Relaxed point defects in NbSi2Ba2 (Ibam)

Each is one defect in a periodic cell, named by the atoms that it adds and removes. Nearby atoms may have rearranged, and its site needn't be the most stable one. Unless it was free, the lattice is the bulk crystal's, which may come from another functional.

One Ba vacancy (Ba23Nb12Si24, net moment 0.8 μB), relaxed in r2SCAN+rVV10:
59
Lattice="14.5121 0 0 10.8841 -6.7629 -9.8084 -10.8841 6.7629 -9.8084" pbc="T T T"
Nb 14.527 -0.037 -17.962
Nb 7.259 0.089 -17.995
Ba 12.02 -2.062 -16.347
Ba 4.97 -2.022 -16.347
Si 15.99 -1.368 -16.347
Si 8.619 -1.28 -16.347
Si -1.385 1.365 -16.347
Si 5.829 1.425 -16.347
Ba 9.684 2.047 -16.347
Ba 2.398 2.051 -16.347
Nb 14.527 -0.037 -14.732
Nb 7.259 0.089 -14.699
Ba 9.607 -2.067 -13.161
Ba 16.972 -2.044 -13.09
Si 5.891 -1.363 -13.083
Si 13.084 -1.401 -13.115
Si 1.438 1.331 -13.101
Ba -2.411 2.025 -13.111
Ba 4.842 2.023 -13.078
Si 8.714 1.384 -13.027
Nb 14.537 -0.058 -11.499
Nb 7.277 0.021 -11.431
Si 19.598 -5.379 -9.859
Si -1.345 1.358 -9.947
Si 12.322 -5.432 -9.786
Ba 8.473 -4.738 -9.776
Ba 15.726 -4.74 -9.809
Ba 4.845 -2.051 -9.846
Ba 12.104 -2.049 -9.843
Si 8.677 -1.357 -9.8
Si 5.818 1.37 -9.827
Ba 2.407 1.992 -9.808
Ba 6.088 4.719 -9.796
Si -4.993 5.4 -9.803
Si 2.2 5.362 -9.771
Si 15.857 -1.343 -9.745
Ba -1.277 4.696 -9.725
Ba 9.83 1.966 -9.569
Nb 7.178 -0.035 -8.186
Nb -0.093 0.086 -8.149
Ba 16.902 -1.984 -6.539
Ba 9.673 -1.941 -6.539
Si 5.777 -1.396 -6.539
Si 13.035 -1.32 -6.539
Si 1.415 1.37 -6.539
Si 8.483 1.365 -6.539
Ba 4.837 2.053 -6.539
Nb 7.178 -0.035 -4.892
Nb -0.093 0.086 -4.929
Ba 9.83 1.966 -3.509
Si 8.677 -1.357 -3.278
Si 15.857 -1.343 -3.333
Si 5.818 1.37 -3.251
Ba 2.407 1.992 -3.269
Ba 4.845 -2.051 -3.232
Ba 12.104 -2.049 -3.235
Si -1.345 1.358 -3.131
Nb 14.537 -0.058 -1.579
Nb 7.277 0.021 -1.647

One Nb vacancy (Ba24Nb11Si24, net moment 3.1 μB), relaxed in r2SCAN+rVV10:
59
Lattice="14.5121 0 0 10.8841 -6.7629 -9.8084 -10.8841 6.7629 -9.8084" pbc="T T T"
Nb 7.256 0 -17.962
Ba 12.382 -1.812 -16.562
Ba 2.13 1.812 -16.562
Ba 4.808 -2.054 -16.302
Si 8.733 -1.32 -16.346
Si 5.779 1.32 -16.346
Ba 9.704 2.054 -16.302
Si 15.917 -1.509 -16.072
Si -1.405 1.509 -16.072
Nb 0 0 -14.675
Nb 7.256 0 -14.716
Ba 9.681 -2.052 -13.103
Si 5.875 -1.382 -13.073
Si 8.638 1.382 -13.073
Ba 4.831 2.052 -13.103
Ba 17.002 -2.058 -12.965
Si 13.061 -1.304 -13.034
Si 1.451 1.304 -13.034
Ba -2.49 2.058 -12.965
Nb 0 0 -11.413
Nb 7.256 0 -11.433
Si 12.3 -5.281 -10.119
Si 2.212 5.281 -10.119
Si 19.613 -5.432 -9.767
Ba 15.686 -4.721 -9.821
Ba 4.925 -2.067 -9.776
Ba 12.073 -1.974 -9.845
Si 8.62 -1.419 -9.8
Si 15.955 -1.364 -9.791
Si -1.443 1.364 -9.791
Si 5.892 1.419 -9.8
Ba 2.44 1.974 -9.845
Ba 9.588 2.067 -9.776
Ba -1.174 4.721 -9.821
Si -5.101 5.432 -9.767
Ba 8.763 -4.923 -9.621
Ba 5.749 4.923 -9.621
Nb 0 0 -8.195
Nb 7.256 0 -8.154
Ba 16.888 -2.081 -6.556
Si 13.14 -1.442 -6.603
Si 1.372 1.442 -6.603
Ba -2.376 2.081 -6.556
Ba 9.663 -1.954 -6.523
Si 5.835 -1.356 -6.504
Si 8.678 1.356 -6.504
Ba 4.849 1.954 -6.523
Nb 0 0 -4.984
Nb 7.256 0 -4.867
Ba 12.071 -2.132 -3.434
Si 15.933 -1.339 -3.362
Si -1.421 1.339 -3.362
Ba 2.441 2.132 -3.434
Ba 4.78 -1.987 -3.193
Si 8.662 -1.354 -3.23
Si 5.85 1.354 -3.23
Ba 9.732 1.987 -3.193
Nb 0 0 -1.724
Nb 7.256 0 -1.586

One Si vacancy (Ba24Nb12Si23, net moment 0.8 μB), relaxed in r2SCAN+rVV10:
59
Lattice="14.5121 0 0 10.8841 -6.7629 -9.8084 -10.8841 6.7629 -9.8084" pbc="T T T"
Nb 0.011 0.004 -17.989
Nb 7.322 -0.072 -17.818
Ba 4.736 -2.056 -16.347
Ba 12.133 -1.949 -16.347
Si 15.888 -1.395 -16.347
Si -1.378 1.39 -16.347
Si 5.839 1.355 -16.347
Ba 2.371 2.045 -16.347
Ba 9.704 2.09 -16.347
Nb 7.322 -0.072 -14.877
Nb 0.011 0.004 -14.706
Si 5.932 -1.41 -13.205
Si 8.667 1.307 -13.194
Ba 16.91 -2.009 -13.066
Si 13.098 -1.359 -13.074
Si 1.429 1.369 -13.072
Ba -2.405 1.995 -13.095
Ba 4.888 1.983 -13.094
Ba 9.67 -2.034 -13.004
Nb 7.276 -0.036 -11.502
Nb -0.001 0.014 -11.436
Si 5.872 1.356 -9.862
Ba -1.214 4.729 -9.882
Si 12.313 -5.394 -9.814
Ba 8.479 -4.768 -9.791
Ba 15.773 -4.78 -9.793
Ba 4.87 -2.019 -9.836
Ba 12.128 -2.014 -9.794
Si 8.653 -1.386 -9.823
Si 15.913 -1.364 -9.795
Si -1.428 1.388 -9.809
Ba 2.413 2.026 -9.811
Ba 9.64 1.979 -9.83
Ba 6.026 4.754 -9.821
Si 2.214 5.404 -9.812
Si 19.551 -5.456 -9.692
Si -4.952 5.353 -9.681
Nb -0.011 0.035 -8.172
Nb 7.245 -0.009 -8.188
Ba 9.665 -1.992 -6.539
Ba 16.898 -1.976 -6.539
Si 5.827 -1.356 -6.539
Si 13.087 -1.329 -6.539
Si 8.666 1.339 -6.539
Si 1.383 1.431 -6.539
Ba 4.84 1.99 -6.539
Ba -2.418 2.093 -6.539
Nb -0.011 0.035 -4.906
Nb 7.245 -0.009 -4.89
Ba 12.128 -2.014 -3.284
Si 8.653 -1.386 -3.254
Si 15.913 -1.364 -3.283
Si -1.428 1.388 -3.269
Ba 2.413 2.026 -3.266
Ba 4.87 -2.019 -3.242
Si 5.872 1.356 -3.216
Ba 9.64 1.979 -3.248
Nb -0.001 0.014 -1.642
Nb 7.276 -0.036 -1.576
